Relaxed surfaces of NiRu2Ca2 (R-3m)

Miller indices refer to the conventional cell with roughly a = 4.2 Å, c = 21.9 Å. A slab's termination, or an adsorbate's site, needn't be the most stable one. Unless it was free, the lattice is the bulk crystal's, which may come from another functional.

A (0001) slab (4 Ca, 2 Ni and 4 Ru atoms), relaxed in PBEsol:
10
Lattice="4.1841 0 0 -2.0921 3.6236 0 0 0 28.0922" pbc="T T F"
Ca 0 0 7.582
Ru 2.092 1.208 9.568
Ni 0 2.416 9.913
Ru 0 0 10.24
Ca 2.092 1.208 12.326
Ca 0 2.416 15.766
Ru 0 0 17.853
Ni 2.092 1.208 18.179
Ru 0 2.416 18.524
Ca 0 0 20.51
